Relaxed structures from a DFT study of these cases:
- a Ga vacancy near the interface of amorphous SiO2 on amorphous InGaZnO4
- a Ga vacancy with added H near the interface of amorphous SiO2 on amorphous InGaZnO4

They can include metastable forms and reference structures, such as a clean host or a free molecule. Learned potentials proposed many of the starting structures, and made any amorphous part.

A periodic cell (Ga19In20O150Si35Zn20, charge -1), relaxed in r2SCAN:
244
Lattice="11 0 0 0 11 0 0 0 26.3236" pbc="T T T"
Si 9.342 10.099 0.082
O 4.764 10.313 0.098
O 7.647 9.988 0.152
O 9.773 0.573 0.421
O 6.732 1.913 0.379
O 1.564 7.489 0.545
O 4.651 3.776 0.582
Zn 0.483 5.786 0.612
Ga 6.311 0.18 0.737
Zn 8.847 2.165 0.655
O 2.161 2.533 0.743
O 2.114 10.464 0.823
In 5.439 5.817 0.972
O 9.583 6.034 1.016
O 10.037 9.051 1.139
O 6.72 7.459 1.153
Ga 0.918 8.749 1.942
Zn 3.013 3.901 2.004
In 8.713 7.587 1.958
In 1.907 1.036 2.224
O 9.056 3.238 2.22
O 1.081 4.762 2.236
O 6.09 10.823 2.494
O 4.312 5.421 2.697
Zn 4.61 9.436 2.671
Ga 10.686 3.652 2.916
O 2.646 8.482 2.872
O 10.915 7.516 3.132
O 0.748 10.316 3.134
O 6.035 2.869 3.166
O 3.518 10.944 3.33
O 0.482 2.069 3.385
O 3.19 2.542 3.443
Zn 7.901 2.55 3.587
Zn 3.649 7.02 3.732
O 8.209 8.6 3.686
Ga 5.583 4.527 3.802
O 7.042 5.657 3.915
Zn 0.793 5.947 3.944
Zn 7.423 10.328 3.901
In 5.047 1.239 4.012
O 5.132 8.241 4.137
Ga 2.237 9.888 4.204
O 8.603 0.835 4.263
O 10.299 4.63 4.499
In 10.685 0.602 4.685
Zn 6.812 7.463 4.773
In 9.959 8.186 4.902
O 2.421 6.203 4.977
Ga 2.601 2.241 5.186
O 6.122 10.894 5.263
O 1.838 0.575 5.433
O 4.799 4.609 5.454
In 8.319 5.049 5.518
O 7.357 3.149 5.56
O 2.789 9.028 5.721
O 10.891 9.781 5.738
O 8.499 7.106 5.929
Zn 5.003 9.339 5.914
O 4.299 1.909 5.968
O 1.831 3.634 6.112
Zn 10.878 3.71 6.244
O 0.234 6.994 6.222
O 10.183 1.891 6.293
Ga 3.163 4.967 6.293
In 7.984 1.232 6.399
Ga 1.981 7.546 6.523
Ga 5.617 3.468 6.756
O 6.137 7.918 6.794
O 8.366 10.24 6.953
O 9.504 4.806 7.287
In 2.157 10.49 7.294
O 3.242 6.463 7.428
O 6.23 1.844 7.643
O 6.659 4.901 7.568
Ga 7.626 8.668 7.609
Zn 10.172 9.805 7.593
O 4.328 10.13 7.632
Ga 10.217 6.552 7.736
Ga 4.662 0.933 7.775
O 3.958 3.948 7.81
Zn 5.355 6.494 7.958
O 1.694 8.566 8.204
Zn 10.524 1.683 8.27
O 2.924 1.264 8.403
O 8.588 2.107 8.422
O 9.328 8.089 8.357
O 0.453 10.991 8.388
Ga 2.562 3.069 8.619
Ga 8.043 4.032 8.575
O 0.729 3.18 8.816
O 0.526 5.972 8.903
O 7.037 9.262 9.294
In 2.387 6.941 9.462
Ga 7.035 1.443 9.566
O 4.719 7.435 9.569
O 5.306 0.626 9.765
In 4.972 9.488 9.75
O 6.777 3.272 9.883
Ga 10.839 4.461 9.883
O 9.03 4.683 9.961
Zn 1.011 9.668 9.996
O 3.281 3.042 10.404
In 8.636 9.003 10.59
O 3.01 10.015 10.636
O 10.265 10.306 10.594
Zn 5.1 3.784 10.652
O 3.462 5.633 10.706
In 3.146 1.029 10.862
O 8.102 1.118 11.054
O 1.448 8.05 11.109
O 6.239 5.469 11.252
O 10.183 2.792 11.408
O 0.694 5.038 11.405
Ga 10.379 0.928 11.529
Ga 4.794 6.657 11.498
O 9.182 7.267 11.513
In 8.162 3.318 11.608
Zn 2.489 4.302 11.661
O 1.234 1.205 11.797
O 4.758 8.447 12.057
O 5.607 2.667 12.268
In 0.101 6.923 12.298
O 7.082 5.068 12.398
O 7.471 9.416 12.382
In 2.696 8.926 12.728
Zn 7.851 0.381 12.864
Zn 0.11 3.897 12.907
O 3.603 1.064 12.957
O 9.848 0.083 13.191
Zn 8.424 7.848 13.231
O 4.398 5.736 13.251
Si 5.095 1.573 13.408
Ga 5.83 9.265 13.417
O 5.985 0.195 13.457
O 2.067 6.993 13.517
O 2.222 4.29 13.563
O 10.18 5.501 13.649
O 10.305 8.413 13.644
O 8.219 2.379 13.66
O 1.268 10.185 13.791
In 1.679 1.359 13.886
In 5.803 4.233 13.989
Si 2.929 5.703 14.015
Si 10.661 9.921 14.029
O 10.872 2.528 14.209
O 6.788 7.91 14.395
O 4.093 9.295 14.444
O 5.136 2.452 14.743
Si 9.359 2.568 14.821
Si 9.747 5.461 15.204
O 9.065 4.027 15.487
O 6.353 5.431 15.481
O 8.699 6.66 15.531
O 3.266 5.743 15.6
Si 7.066 6.833 15.612
O 10.215 10.116 15.58
O 2.213 1.908 15.743
Si 4.028 9.7 16.032
O 9.339 1.541 16.067
O 0.067 5.592 16.13
O 5.3 10.662 16.255
O 2.692 10.465 16.52
Si 9.34 0.017 16.582
O 7.781 10.617 16.654
Si 2.462 1.012 17.027
O 4.394 3.791 17.007
O 6.643 7.458 17.047
O 4.207 8.444 17.022
Si 3.544 5.149 17.071
Si 6.412 0.201 17.276
O 6.284 1.816 17.38
Si 0.554 5.456 17.647
O 2.077 4.908 17.746
O 3.743 1.461 17.934
Si 4.927 2.56 17.889
Si 5.242 7.524 17.852
O 4.439 6.134 18.008
O 1.218 1.096 18.059
O 9.946 10.807 18.064
O 0.502 6.954 18.276
O 10.559 4.505 18.508
O 6.241 10.639 18.791
Si 10.935 0.731 18.938
O 10.056 2.038 19.32
O 5.662 8.125 19.312
O 5.279 3.117 19.381
O 2.516 8.059 19.624
Si 1.056 7.357 19.721
Si 10.329 3.546 19.785
Si 5.736 9.635 19.931
O 0.405 10.995 20.294
O 4.21 9.939 20.398
O 3.105 4.103 20.47
O 0.054 8.392 20.459
O 1.212 6.029 20.621
O 0.651 3.493 20.712
Si 4.684 3.871 20.658
O 9.1 4.085 20.719
O 5.311 5.354 20.879
Si 3.237 8.761 20.902
Si 1.731 4.595 21.128
Si 0.542 9.723 21.261
O 6.612 9.783 21.279
O 4.003 7.603 21.754
O 2.067 9.466 21.766
O 4.942 3.003 21.999
Si 5.013 6.387 22.086
Si 8.802 3.95 22.302
O 6.46 6.979 22.457
O 7.518 3.012 22.555
O 10.685 9.951 22.587
O 1.894 4.735 22.725
O 8.883 8.054 22.84
Si 6.645 10.357 22.812
O 5.986 0.834 22.91
Si 6.067 2.434 23.004
O 10.137 3.415 23.038
O 8.521 5.409 23.014
O 8.219 10.6 23.143
Si 7.85 6.885 23.232
O 4.377 5.532 23.335
Si 9.377 9.514 23.386
Si 2.921 5.062 23.916
O 5.986 9.355 23.872
O 5.74 2.92 24.517
Si 10.571 3.441 24.607
O 0.742 2.351 24.835
O 2.969 3.698 24.801
O 2.396 6.356 24.752
O 7.605 6.937 24.842
O 9.73 9.471 24.955
O 3.007 0.935 25.142
O 2.852 9.092 25.106
O 10.922 4.934 25.186
O 9.145 3.183 25.373
Si 2.25 2.374 25.451
In 8.719 5.282 25.671
Si 2.772 7.584 25.747
In 6.208 8.456 25.674
Si 3.168 10.488 25.921
Si 5.944 3.233 26.092
O 4.324 7.297 26.241
O 6.88 4.569 26.308

A periodic cell (Ga19In20O150Si35Zn20, charge -3), relaxed in r2SCAN:
244
Lattice="11 0 0 0 11 0 0 0 26.3236" pbc="T T T"
Si 9.349 10.063 0.083
O 7.681 10.016 0.227
O 9.85 0.541 0.287
O 6.822 1.976 0.428
O 4.684 3.793 0.606
Zn 0.52 5.876 0.576
O 1.544 7.617 0.555
Ga 6.349 0.243 0.729
Zn 8.956 2.13 0.664
O 2.188 2.559 0.77
In 5.429 5.857 0.98
O 9.628 6.053 1.079
O 6.827 7.395 1.079
O 3.058 10.643 1.099
O 9.977 9.007 1.156
Zn 2.956 4.013 2.044
O 1.118 4.836 2.116
In 8.701 7.527 2.138
Ga 0.684 8.728 2.099
O 9.093 3.242 2.189
In 2.026 1.116 2.299
O 5.874 10.92 2.443
Zn 4.193 9.634 2.614
O 4.281 5.509 2.698
Ga 10.726 3.799 2.823
O 0.716 10.533 2.816
O 2.334 8.526 3.027
O 6.018 2.968 3.169
O 10.636 7.63 3.298
O 0.535 2.235 3.394
O 3.232 2.637 3.463
Zn 7.891 2.684 3.587
O 3.361 0.011 3.73
Zn 3.514 7.107 3.729
O 8.049 8.676 3.737
Ga 5.545 4.613 3.824
Zn 7.288 10.411 3.786
O 7.009 5.761 3.908
In 5.012 1.343 4.042
O 4.97 8.387 3.971
O 8.531 0.896 4.181
Zn 0.502 6.196 4.315
Ga 1.877 9.937 4.336
O 10.205 4.727 4.365
In 10.622 0.797 4.612
Zn 6.604 7.555 4.716
O 2.306 6.293 4.983
Ga 2.595 2.334 5.213
In 9.684 8.515 5.206
O 6.148 0.023 5.282
O 0.171 9.883 5.287
O 4.759 4.754 5.477
O 1.675 0.818 5.59
O 7.282 3.259 5.556
In 8.261 5.132 5.57
O 2.747 9.126 5.787
Zn 4.841 9.484 5.814
O 4.293 2.033 5.999
O 8.278 7.193 6.039
O 1.777 3.736 6.063
Zn 10.855 3.773 6.085
In 7.874 1.16 6.349
O 10.002 2.001 6.252
Ga 3.074 5.062 6.286
O 0.091 7.184 6.266
Ga 1.856 7.684 6.563
O 8.553 9.933 6.597
O 5.942 8.047 6.652
Ga 5.617 3.61 6.774
O 9.657 4.89 7.037
In 2.123 10.618 7.323
O 3.106 6.552 7.404
Ga 7.613 8.495 7.457
O 6.269 2.044 7.65
O 4.304 10.317 7.581
O 6.459 5.14 7.676
Ga 4.699 1.103 7.82
O 3.865 4.047 7.804
Zn 5.115 6.669 7.799
Ga 10.117 6.482 7.889
Zn 10.539 1.791 8.138
O 1.64 8.684 8.247
Zn 9.699 10.186 8.263
O 0.432 0.086 8.396
O 8.637 1.025 8.408
O 2.943 1.374 8.495
O 9.246 8.048 8.472
Ga 2.529 3.185 8.694
O 0.683 3.183 8.909
O 0.552 5.931 8.898
O 7.003 9.171 9.146
Ga 7.31 4.85 9.317
O 4.519 7.595 9.42
O 9.046 5.234 9.479
In 2.24 7.041 9.452
Ga 7.219 1.326 9.584
In 4.958 9.6 9.607
O 5.446 0.669 9.699
Ga 10.664 4.46 9.897
O 7.007 3.148 10.03
Zn 0.956 9.681 9.975
O 10.072 10.193 10.38
O 3.319 3.084 10.475
O 6.065 5.452 10.611
In 8.505 8.747 10.61
O 3.035 10.038 10.609
O 3.221 5.775 10.712
In 2.951 1.05 10.819
Zn 5.181 3.647 10.819
Ga 4.772 6.641 11.096
O 8.151 0.953 11.219
O 1.333 8.123 11.16
O 9.937 2.887 11.26
Ga 10.171 0.855 11.416
O 0.554 5.014 11.419
O 9.145 7.057 11.534
Zn 2.398 4.355 11.633
O 1.036 1.21 11.711
In 7.955 2.977 12.04
O 4.686 8.233 12.044
O 5.741 2.464 12.302
O 7.336 9.248 12.262
In 0.085 6.885 12.381
In 2.696 8.8 12.721
O 3.547 1.087 12.886
Zn 10.952 3.84 12.851
Zn 7.974 6.494 12.871
Zn 7.845 0.027 12.984
O 7.412 4.683 13.044
O 9.873 10.876 13.079
O 4.386 5.367 13.173
Ga 5.835 8.987 13.341
Si 5.081 1.408 13.402
O 5.893 10.992 13.448
O 2.098 4.15 13.54
O 2.129 6.835 13.472
O 10.113 5.443 13.715
O 10.481 8.289 13.725
O 1.339 10.188 13.744
In 1.641 1.361 13.835
O 8.194 1.919 13.961
Si 2.943 5.507 13.955
Si 10.74 9.812 13.986
O 10.798 2.425 14.12
In 5.783 4.123 14.201
O 6.763 7.512 14.221
O 4.137 9.105 14.448
O 5.08 2.278 14.75
Si 9.391 2.392 14.946
Si 9.71 5.333 15.27
O 9.065 3.873 15.528
O 10.305 10.094 15.547
O 3.274 5.593 15.554
Si 7.03 6.699 15.629
O 6.234 5.333 15.746
O 8.647 6.472 15.7
O 2.099 1.874 15.753
Si 4.06 9.617 15.992
O 0.059 5.458 16.164
O 5.36 10.543 16.227
O 9.608 1.496 16.276
O 2.727 10.433 16.388
O 7.866 10.63 16.584
Si 9.454 10.928 16.61
O 6.589 7.57 16.932
Si 2.455 0.934 16.975
O 4.399 3.706 17.036
Si 3.578 5.083 17.045
O 4.134 8.432 17.087
Si 6.47 0.134 17.212
O 6.295 1.744 17.36
Si 0.582 5.369 17.665
O 2.12 4.868 17.76
Si 5.233 7.504 17.812
O 3.75 1.359 17.881
Si 4.929 2.458 17.886
O 4.471 6.09 17.964
O 1.272 0.905 18.087
O 9.99 10.633 18.116
O 0.503 6.877 18.285
O 10.62 4.409 18.557
O 6.326 10.556 18.725
Si 10.978 0.592 18.962
O 10.138 1.927 19.333
O 5.708 8.054 19.282
O 5.258 2.974 19.403
O 2.547 8.018 19.581
Si 1.102 7.288 19.709
Si 10.369 3.437 19.817
Si 5.806 9.575 19.873
O 4.278 9.884 20.343
O 0.419 10.903 20.356
O 3.104 3.945 20.545
O 0.119 8.302 20.5
O 1.305 5.954 20.586
Si 4.689 3.741 20.688
O 9.097 3.934 20.71
O 0.652 3.442 20.799
Si 3.305 8.705 20.844
O 5.296 5.237 20.867
Si 1.756 4.534 21.178
O 6.696 9.77 21.202
Si 0.617 9.628 21.305
O 4.06 7.539 21.684
O 2.163 9.408 21.746
O 4.984 2.897 22.034
Si 5.055 6.319 22.046
Si 8.82 3.897 22.305
O 6.517 6.892 22.349
O 7.544 2.962 22.617
O 10.826 9.813 22.679
Si 6.777 10.299 22.748
O 1.919 4.789 22.763
O 8.927 8.01 22.772
O 6.071 0.747 22.945
O 8.561 5.386 22.915
O 8.36 10.586 23.015
Si 6.106 2.353 23.058
O 10.157 3.398 23.058
Si 7.886 6.846 23.171
O 4.411 5.538 23.338
Si 9.436 9.441 23.372
O 6.235 9.184 23.75
Si 2.943 5.152 23.955
O 5.743 2.837 24.56
Si 10.598 3.516 24.62
O 2.465 6.49 24.759
O 7.647 6.9 24.776
O 0.786 2.444 24.853
O 2.984 3.808 24.867
O 9.659 9.367 24.961
O 3.026 1.018 25.129
O 10.929 5.036 25.136
O 2.87 9.243 25.191
O 9.201 3.244 25.424
Si 2.284 2.454 25.488
In 6.327 8.486 25.664
In 8.734 5.334 25.751
Si 2.786 7.716 25.806
O 5.117 10.451 25.911
Si 3.477 10.618 25.873
Si 5.98 3.251 26.121
O 6.867 4.62 26.248
O 4.335 7.425 26.316

A periodic cell (Ga19In20O150Si35Zn20, charge -2, net moment 1 μB), relaxed in r2SCAN:
244
Lattice="11 0 0 0 11 0 0 0 26.3236" pbc="T T T"
Si 9.341 10.097 0.08
O 7.676 10.026 0.238
O 9.833 0.572 0.324
O 6.833 1.997 0.441
O 4.693 3.795 0.614
Zn 0.506 5.889 0.616
O 1.537 7.627 0.555
Ga 6.359 0.266 0.737
Zn 8.958 2.173 0.702
O 2.163 2.641 0.808
In 5.409 5.859 0.936
O 9.611 6.06 1.095
O 6.804 7.408 1.098
O 3.054 10.685 1.121
O 9.968 9.03 1.151
Zn 2.941 4.062 2.097
In 8.69 7.556 2.121
Ga 0.676 8.768 2.075
O 9.096 3.271 2.248
In 2.012 1.163 2.308
O 1.087 4.925 2.251
O 5.892 10.953 2.461
Zn 4.185 9.691 2.596
O 4.313 5.534 2.704
O 0.708 10.568 2.817
Ga 10.698 3.833 2.926
O 2.314 8.551 3.018
O 6.037 3 3.208
O 10.628 7.663 3.284
O 0.549 2.279 3.45
O 3.237 2.683 3.492
Zn 7.901 2.706 3.643
O 3.348 0.058 3.731
Zn 3.515 7.139 3.684
Ga 5.569 4.648 3.846
O 8.024 8.649 3.784
Zn 7.295 10.424 3.809
O 4.949 8.436 3.942
In 5.011 1.369 4.046
O 7.04 5.777 4.051
O 8.544 0.906 4.22
Zn 0.564 6.194 4.194
Ga 1.874 9.964 4.316
O 10.2 4.763 4.495
In 10.633 0.847 4.668
Zn 6.541 7.565 4.661
O 2.343 6.309 4.965
Ga 2.594 2.373 5.232
In 9.707 8.546 5.151
O 6.141 0.04 5.293
O 0.187 9.922 5.302
O 4.781 4.763 5.5
O 1.677 0.864 5.619
O 7.296 3.25 5.613
In 8.223 5.133 5.768
O 2.776 9.17 5.758
Zn 4.854 9.505 5.807
O 4.3 2.053 6.019
O 1.792 3.77 6.122
Zn 10.857 3.833 6.189
O 0.165 7.242 6.181
O 10.005 2.054 6.308
Ga 3.102 5.088 6.282
O 8.508 7.172 6.271
In 7.878 1.162 6.37
Ga 1.924 7.712 6.514
O 6.016 8.03 6.582
O 8.565 9.953 6.563
Ga 5.599 3.579 6.788
O 9.662 4.905 7.285
In 2.114 10.64 7.313
O 3.15 6.585 7.385
Ga 7.644 8.541 7.454
O 4.31 10.292 7.592
O 6.266 2.02 7.68
O 6.529 5.138 7.669
Ga 10.14 6.706 7.693
Ga 4.699 1.075 7.831
O 3.904 4.076 7.83
Zn 5.163 6.688 7.79
Zn 10.53 1.82 8.199
O 1.658 8.719 8.209
Zn 9.734 10.214 8.248
O 0.445 0.124 8.435
O 8.637 1 8.425
O 2.941 1.379 8.487
O 9.312 8.185 8.539
Ga 2.549 3.192 8.673
O 0.517 6.128 8.819
O 0.69 3.276 8.874
O 6.985 9.153 9.134
Ga 7.277 4.853 9.362
In 2.29 7.105 9.421
O 4.54 7.556 9.431
Ga 7.197 1.29 9.586
In 4.947 9.569 9.623
O 5.409 0.648 9.714
Ga 10.72 4.68 9.693
O 8.979 5.36 9.761
O 7.027 3.128 10.019
Zn 0.958 9.689 9.983
O 10.094 10.19 10.426
O 3.308 3.068 10.467
O 5.999 5.401 10.608
In 8.513 8.791 10.586
O 3.028 10.011 10.612
O 3.149 5.783 10.71
In 2.969 1.032 10.816
Zn 5.175 3.586 10.801
O 1.334 8.109 11.149
O 8.073 0.857 11.21
Ga 4.724 6.577 11.162
O 9.898 2.734 11.311
O 0.501 4.977 11.34
Ga 10.167 0.827 11.444
O 9.116 6.95 11.44
Zn 2.354 4.323 11.599
O 1.061 1.145 11.72
In 7.928 2.895 12.043
O 4.701 8.227 12.021
O 5.716 2.403 12.276
O 7.401 9.143 12.293
In 0.182 6.812 12.386
Zn 10.879 3.768 12.745
In 2.716 8.827 12.696
O 3.544 0.992 12.892
Zn 8.001 6.432 12.913
O 7.392 4.634 13.007
Zn 7.839 10.984 12.996
O 4.398 5.409 13.129
O 9.852 10.885 13.113
Ga 5.847 8.929 13.347
Si 5.076 1.345 13.389
O 5.903 10.929 13.418
O 2.097 4.186 13.498
O 2.13 6.86 13.477
O 10.294 8.26 13.51
O 10.095 5.412 13.675
O 1.276 10.079 13.747
In 1.613 1.27 13.83
Si 2.952 5.518 13.93
Si 10.666 9.734 13.948
O 8.186 1.878 13.964
O 10.817 2.412 14.088
In 5.763 4.09 14.18
O 6.77 7.45 14.212
O 4.146 9.073 14.438
O 5.085 2.235 14.723
Si 9.415 2.335 14.919
Si 9.723 5.275 15.25
O 9.092 3.813 15.515
O 3.305 5.577 15.521
O 10.225 9.917 15.52
Si 7.035 6.642 15.629
O 2.109 1.832 15.715
O 6.243 5.275 15.73
O 8.653 6.413 15.668
Si 4.066 9.593 15.985
O 0.068 5.43 16.137
O 9.682 1.392 16.203
O 5.359 10.531 16.208
O 2.726 10.401 16.37
O 7.857 10.617 16.576
Si 9.454 10.844 16.583
O 6.601 7.521 16.922
Si 2.455 0.907 16.956
O 4.389 3.679 17.005
Si 3.583 5.065 17.023
O 4.153 8.409 17.076
Si 6.462 0.122 17.206
O 6.288 1.732 17.352
O 2.123 4.861 17.729
Si 0.579 5.345 17.65
Si 5.245 7.477 17.809
O 3.746 1.338 17.862
Si 4.919 2.444 17.877
O 4.481 6.062 17.946
O 1.262 0.891 18.053
O 10.004 10.586 18.087
O 0.483 6.851 18.27
O 10.629 4.373 18.54
O 6.318 10.538 18.714
Si 10.974 0.569 18.935
O 10.13 1.902 19.309
O 5.721 8.034 19.272
O 5.238 2.974 19.389
O 2.527 7.98 19.568
Si 1.075 7.264 19.7
Si 10.375 3.408 19.81
Si 5.793 9.559 19.863
O 4.256 9.86 20.3
O 0.422 10.886 20.327
O 3.106 3.969 20.547
O 0.1 8.29 20.485
O 1.259 5.93 20.58
Si 4.691 3.748 20.681
O 9.116 3.92 20.718
O 0.662 3.406 20.79
Si 3.289 8.684 20.82
O 5.314 5.237 20.86
Si 1.743 4.522 21.177
O 6.664 9.766 21.2
Si 0.607 9.615 21.285
O 4.058 7.532 21.664
O 2.151 9.386 21.727
O 4.992 2.906 22.026
Si 5.057 6.319 22.037
Si 8.829 3.903 22.313
O 6.512 6.901 22.358
O 7.554 2.967 22.629
O 10.819 9.82 22.66
Si 6.763 10.305 22.741
O 1.905 4.787 22.764
O 8.926 8.02 22.784
O 6.063 0.755 22.941
O 8.559 5.394 22.923
O 8.349 10.593 22.995
Si 6.11 2.36 23.054
O 10.165 3.421 23.082
Si 7.883 6.856 23.175
O 4.402 5.545 23.329
Si 9.431 9.46 23.362
O 6.224 9.2 23.757
Si 2.929 5.182 23.945
O 5.741 2.838 24.561
Si 10.605 3.533 24.644
O 2.455 6.538 24.726
O 7.644 6.918 24.784
O 0.792 2.463 24.881
O 2.974 3.864 24.897
O 9.659 9.419 24.955
O 3.037 1.073 25.181
O 10.943 5.05 25.174
O 2.857 9.285 25.215
Si 2.286 2.508 25.521
O 9.209 3.265 25.451
In 8.737 5.354 25.743
In 6.321 8.503 25.666
Si 2.773 7.743 25.793
O 5.113 10.47 25.938
Si 3.476 10.655 25.893
Si 5.986 3.259 26.115
O 6.867 4.634 26.235
O 4.322 7.441 26.307

A periodic cell (Ga19In20O150Si35Zn20, charge -1, net moment 2 μB), relaxed in r2SCAN:
244
Lattice="11 0 0 0 11 0 0 0 26.3236" pbc="T T T"
Si 9.347 10.109 0.081
O 7.683 10.033 0.247
O 9.842 0.579 0.341
O 6.839 2.006 0.453
O 4.7 3.798 0.627
Zn 0.507 5.888 0.614
O 1.538 7.631 0.56
Ga 6.367 0.273 0.738
Zn 8.961 2.182 0.697
O 2.164 2.656 0.818
In 5.415 5.867 0.924
O 9.611 6.056 1.09
O 6.801 7.422 1.109
O 3.057 10.688 1.128
O 9.976 9.038 1.15
Zn 2.966 4.063 2.091
In 8.695 7.564 2.101
Ga 0.685 8.77 2.06
In 2.019 1.169 2.307
O 9.116 3.263 2.261
O 1.094 4.942 2.278
O 5.9 10.959 2.467
Zn 4.191 9.699 2.587
O 4.336 5.538 2.71
O 0.713 10.573 2.825
Ga 10.71 3.831 2.938
O 2.318 8.548 3.018
O 6.058 2.998 3.229
O 10.638 7.663 3.275
O 0.578 2.292 3.478
O 3.259 2.692 3.504
Zn 7.916 2.696 3.642
O 3.351 0.063 3.736
Zn 3.526 7.138 3.667
Ga 5.585 4.65 3.849
O 8.033 8.639 3.788
Zn 7.301 10.417 3.804
O 4.954 8.445 3.939
In 5.022 1.365 4.042
O 7.062 5.766 4.084
Zn 0.598 6.184 4.138
O 8.556 0.898 4.223
Ga 1.883 9.957 4.307
O 10.216 4.762 4.521
Zn 6.537 7.556 4.629
In 10.647 0.841 4.659
O 2.365 6.296 4.961
In 9.727 8.54 5.125
Ga 2.605 2.37 5.231
O 6.153 0.041 5.299
O 0.203 9.922 5.316
O 4.801 4.752 5.509
O 1.683 0.872 5.635
O 7.313 3.241 5.649
O 2.794 9.17 5.75
In 8.253 5.118 5.79
Zn 4.868 9.499 5.797
O 4.316 2.045 6.034
O 1.82 3.752 6.176
Zn 10.877 3.824 6.186
O 0.192 7.247 6.156
O 10.016 2.047 6.309
Ga 3.126 5.082 6.28
O 8.562 7.155 6.308
In 7.891 1.149 6.361
Ga 1.951 7.699 6.482
O 6.04 8.016 6.567
O 8.575 9.942 6.555
Ga 5.619 3.571 6.793
O 9.709 4.898 7.341
In 2.111 10.629 7.299
O 3.17 6.582 7.38
Ga 7.654 8.535 7.442
Ga 10.155 6.746 7.649
O 4.321 10.275 7.594
O 6.276 2 7.708
O 6.545 5.136 7.682
Ga 4.693 1.063 7.802
O 3.932 4.071 7.848
Zn 5.179 6.689 7.781
Zn 10.543 1.8 8.186
O 1.671 8.716 8.193
Zn 9.741 10.207 8.225
O 8.644 0.985 8.431
O 0.449 0.105 8.455
O 2.941 1.361 8.483
Ga 2.548 3.176 8.633
O 9.333 8.201 8.55
O 0.521 6.18 8.816
O 0.686 3.264 8.874
O 6.985 9.126 9.127
Ga 7.257 4.859 9.38
In 2.32 7.114 9.398
O 4.548 7.538 9.44
Ga 7.173 1.318 9.533
Ga 10.701 4.715 9.569
In 4.949 9.558 9.615
O 5.411 0.634 9.732
O 8.956 5.327 9.822
O 7.027 3.128 10.043
Zn 0.957 9.651 9.95
O 3.288 3.052 10.451
O 10.104 10.157 10.463
O 5.978 5.381 10.633
In 8.513 8.764 10.567
O 3.019 9.993 10.617
O 3.112 5.783 10.716
In 2.974 1.015 10.804
Zn 5.141 3.578 10.786
O 1.323 8.085 11.138
O 8.091 0.888 11.214
Ga 4.7 6.556 11.182
O 0.414 4.887 11.299
O 9.824 2.604 11.383
Ga 10.228 0.725 11.506
O 9.093 6.938 11.456
Zn 2.311 4.302 11.552
O 1.068 1.169 11.742
O 4.698 8.215 12.025
In 7.842 2.907 12.089
O 5.689 2.394 12.268
O 7.389 9.227 12.26
In 0.165 6.787 12.355
In 2.703 8.813 12.689
Zn 10.894 3.752 12.752
O 3.532 0.976 12.89
Zn 8.009 6.41 12.94
Zn 7.842 0.007 13.044
O 7.355 4.635 13.056
O 4.35 5.386 13.111
O 9.842 10.857 13.163
Ga 5.827 8.954 13.341
Si 5.054 1.346 13.392
O 5.899 10.942 13.429
O 2.03 4.184 13.455
O 2.092 6.849 13.465
O 10.288 8.227 13.512
O 10.095 5.382 13.667
O 1.261 10.06 13.748
In 1.62 1.246 13.855
Si 2.904 5.502 13.913
O 8.168 1.865 13.977
Si 10.661 9.691 13.984
O 10.796 2.404 14.059
In 5.7 4.112 14.221
O 6.782 7.489 14.182
O 4.134 9.088 14.426
O 5.052 2.243 14.718
Si 9.407 2.326 14.923
Si 9.716 5.269 15.249
O 9.086 3.804 15.513
O 3.275 5.537 15.496
O 8.637 6.414 15.626
Si 7.023 6.683 15.613
O 10.219 9.87 15.551
O 2.079 1.865 15.723
O 6.209 5.331 15.72
Si 4.058 9.615 15.976
O 0.051 5.436 16.142
O 9.714 1.366 16.177
O 5.357 10.544 16.196
O 2.719 10.438 16.335
O 7.853 10.636 16.561
Si 9.454 10.829 16.596
O 6.587 7.568 16.896
Si 2.441 0.929 16.96
O 4.396 3.692 16.997
Si 3.569 5.069 17.016
O 4.133 8.433 17.066
Si 6.457 0.133 17.203
O 6.279 1.743 17.343
O 2.113 4.861 17.721
Si 0.569 5.353 17.659
Si 5.232 7.501 17.794
O 3.735 1.358 17.856
Si 4.915 2.458 17.881
O 4.468 6.085 17.912
O 1.248 0.889 18.051
O 9.99 10.592 18.102
O 0.486 6.859 18.271
O 10.616 4.383 18.543
O 6.318 10.546 18.706
Si 10.964 0.578 18.948
O 10.121 1.915 19.308
O 5.716 8.046 19.255
O 5.235 2.986 19.389
O 2.532 7.985 19.57
Si 1.079 7.271 19.704
Si 10.366 3.419 19.818
Si 5.791 9.568 19.859
O 4.254 9.871 20.29
O 0.417 10.898 20.336
O 3.102 3.964 20.549
O 0.103 8.299 20.485
O 1.262 5.933 20.578
Si 4.687 3.756 20.686
O 9.111 3.933 20.729
O 0.657 3.413 20.79
Si 3.291 8.695 20.821
O 5.301 5.25 20.855
Si 1.742 4.526 21.18
O 6.663 9.769 21.195
Si 0.609 9.624 21.29
O 4.068 7.55 21.666
O 2.155 9.399 21.726
O 4.999 2.918 22.03
Si 5.057 6.329 22.037
Si 8.832 3.909 22.326
O 6.518 6.898 22.356
O 7.558 2.972 22.643
O 10.823 9.825 22.666
Si 6.763 10.31 22.737
O 1.905 4.79 22.767
O 8.929 8.023 22.791
O 6.063 0.76 22.939
O 8.564 5.395 22.955
O 8.349 10.596 22.991
Si 6.112 2.364 23.058
O 10.173 3.425 23.086
Si 7.884 6.863 23.181
O 4.401 5.556 23.33
Si 9.433 9.466 23.362
O 6.223 9.206 23.755
Si 2.93 5.191 23.947
O 5.739 2.835 24.569
Si 10.614 3.535 24.647
O 2.454 6.546 24.73
O 7.639 6.931 24.791
O 0.798 2.465 24.891
O 2.977 3.877 24.907
O 9.659 9.432 24.957
O 3.046 1.084 25.197
O 10.954 5.051 25.181
O 2.858 9.293 25.222
Si 2.292 2.518 25.527
O 9.215 3.271 25.453
In 8.741 5.359 25.726
In 6.324 8.514 25.663
Si 2.774 7.749 25.794
O 5.117 10.474 25.949
Si 3.48 10.662 25.898
Si 5.989 3.263 26.118
O 6.871 4.639 26.235
O 4.321 7.449 26.314
